Relaxed structures: Fm-3m Al(111) on P63/mmc Tb(0001)

12 cells of Al(111) on 7 of Tb(0001), with [11-2] along [5-4-10]; the film is strained by −1.3% and −1.3% in the plane and +1.2% along its normal. The learned potential PET-MAD placed the film on the substrate, for up to three pairs of terminations. DFT then relaxed up to 6 Å on each side of the interface, with the rest of the substrate held and the rest of the film rigid, and the same atoms of each slab alone.

The interface (Al72Tb35), relaxed in r2SCAN+rVV10:
107
Lattice="-1.8181 9.4469 0 -7.2722 -6.298 0 0 0 40.32" pbc="T T F"
Tb -7.272 -2.112 7.364
Tb -3.636 -2.112 7.364
Tb -5.454 1.037 7.364
Tb -1.818 1.037 7.364
Tb -7.272 4.186 7.364
Tb -3.636 4.186 7.364
Tb -1.818 7.335 7.364
Tb -7.272 -4.202 10.099
Tb -5.454 -1.053 10.099
Tb -1.818 -1.053 10.099
Tb -7.272 2.096 10.099
Tb -3.636 2.096 10.099
Tb -5.454 5.245 10.099
Tb -1.818 5.245 10.099
Tb -7.272 -2.099 12.957
Tb -3.636 -2.099 12.957
Tb -5.454 1.05 12.957
Tb -1.818 1.05 12.957
Tb -7.272 4.199 12.957
Tb -3.636 4.199 12.957
Tb -1.818 7.348 12.957
Tb -5.435 -1.05 15.716
Tb -3.594 2.078 15.739
Tb -5.473 5.213 15.746
Tb -7.263 -4.224 15.799
Tb -1.774 -1.083 15.808
Tb -7.266 2.107 15.82
Tb -1.804 5.281 15.758
Tb -3.657 -2.162 18.535
Tb -7.265 -2.074 18.525
Tb -5.355 1.01 18.542
Tb -3.625 4.187 18.526
Tb -1.892 1.006 18.688
Tb -7.253 4.272 18.754
Tb -1.723 7.266 18.783
Al -5.244 -2.748 21.082
Al -6.879 -0.483 21.082
Al -4.111 -0.188 21.078
Al -3.363 2.451 21.084
Al -5.164 4.701 21.123
Al -2.266 5.133 21.093
Al -6.098 2.11 21.238
Al -0.628 2.908 21.169
Al -4.078 7.228 21.219
Al -1.446 0.351 21.518
Al -8.719 1.49 21.627
Al -7.892 4.088 21.593
Al -8.161 -1.658 23.504
Al -5.412 -1.148 23.468
Al -4.478 1.472 23.519
Al -3.6 4.09 23.511
Al -5.428 6.178 23.527
Al -2.724 -0.646 23.628
Al -1.794 2.032 23.641
Al -6.338 -3.725 23.658
Al -7.177 0.926 23.676
Al -6.28 3.56 23.686
Al -2.726 6.689 23.696
Al -9.06 3.049 23.781
Al -7.507 -4.837 25.976
Al -6.598 -2.213 25.976
Al -3.871 -1.688 25.976
Al -8.416 -0.114 25.976
Al -5.689 0.411 25.976
Al -2.962 0.936 25.976
Al -7.507 2.51 25.976
Al -4.78 3.035 25.976
Al -2.053 3.56 25.976
Al -6.598 5.135 25.976
Al -3.871 5.659 25.976
Al -2.962 8.284 25.976
Al -7.81 -3.263 28.3
Al -5.083 -2.738 28.3
Al -6.901 -0.639 28.3
Al -4.174 -0.114 28.3
Al -1.447 0.411 28.3
Al -8.719 1.461 28.3
Al -5.992 1.986 28.3
Al -3.265 2.51 28.3
Al -7.81 4.085 28.3
Al -5.083 4.61 28.3
Al -2.356 5.135 28.3
Al -4.174 7.234 28.3
Al -6.292 -3.792 30.617
Al -8.11 -1.693 30.617
Al -5.383 -1.168 30.617
Al -2.656 -0.643 30.617
Al -7.201 0.931 30.617
Al -4.474 1.456 30.617
Al -1.747 1.981 30.617
Al -9.019 3.031 30.617
Al -6.292 3.556 30.617
Al -3.565 4.08 30.617
Al -5.383 6.18 30.617
Al -2.656 6.705 30.617
Al -7.507 -4.848 32.953
Al -6.598 -2.224 32.953
Al -3.871 -1.7 32.953
Al -8.416 -0.125 32.953
Al -5.689 0.4 32.953
Al -2.962 0.925 32.953
Al -7.507 2.499 32.953
Al -4.78 3.024 32.953
Al -2.053 3.549 32.953
Al -6.598 5.123 32.953
Al -3.871 5.648 32.953
Al -2.962 8.272 32.953

The strained slab of Fm-3m Al(111) alone (Al72), relaxed in r2SCAN+rVV10:
72
Lattice="-1.8181 9.4469 0 -7.2722 -6.298 0 0 0 25.6" pbc="T T F"
Al -7.841 -3.25 6.984
Al -5.114 -2.725 6.984
Al -6.932 -0.626 6.984
Al -4.205 -0.101 6.984
Al -1.478 0.424 6.984
Al -8.75 1.473 6.984
Al -6.023 1.998 6.984
Al -3.296 2.523 6.984
Al -7.841 4.098 6.984
Al -5.114 4.622 6.984
Al -2.387 5.147 6.984
Al -4.205 7.247 6.984
Al -6.323 -3.777 9.321
Al -8.141 -1.678 9.321
Al -5.414 -1.153 9.321
Al -2.687 -0.628 9.321
Al -7.232 0.946 9.321
Al -4.505 1.471 9.321
Al -1.778 1.996 9.321
Al -9.05 3.045 9.321
Al -6.323 3.57 9.321
Al -3.596 4.095 9.321
Al -5.414 6.194 9.321
Al -2.687 6.719 9.321
Al -7.537 -4.825 11.638
Al -6.628 -2.201 11.638
Al -3.901 -1.676 11.638
Al -8.446 -0.101 11.638
Al -5.719 0.423 11.638
Al -2.992 0.948 11.638
Al -7.537 2.523 11.638
Al -4.81 3.048 11.638
Al -2.083 3.572 11.638
Al -6.628 5.147 11.638
Al -3.901 5.672 11.638
Al -2.992 8.296 11.638
Al -7.84 -3.25 13.962
Al -5.113 -2.726 13.962
Al -6.931 -0.626 13.962
Al -4.204 -0.101 13.962
Al -1.477 0.423 13.962
Al -8.749 1.473 13.962
Al -6.022 1.998 13.962
Al -3.295 2.523 13.962
Al -7.84 4.097 13.962
Al -5.113 4.622 13.962
Al -2.386 5.147 13.962
Al -4.204 7.246 13.962
Al -6.322 -3.78 16.28
Al -8.14 -1.68 16.28
Al -5.413 -1.156 16.28
Al -2.686 -0.631 16.28
Al -7.231 0.944 16.28
Al -4.504 1.469 16.28
Al -1.777 1.993 16.28
Al -9.049 3.043 16.28
Al -6.322 3.568 16.28
Al -3.595 4.093 16.28
Al -5.413 6.192 16.28
Al -2.686 6.717 16.28
Al -7.537 -4.836 18.616
Al -6.628 -2.212 18.616
Al -3.9 -1.687 18.616
Al -8.446 -0.113 18.616
Al -5.718 0.412 18.616
Al -2.991 0.937 18.616
Al -7.537 2.512 18.616
Al -4.809 3.036 18.616
Al -2.082 3.561 18.616
Al -6.628 5.136 18.616
Al -3.901 5.66 18.616
Al -2.991 8.285 18.616
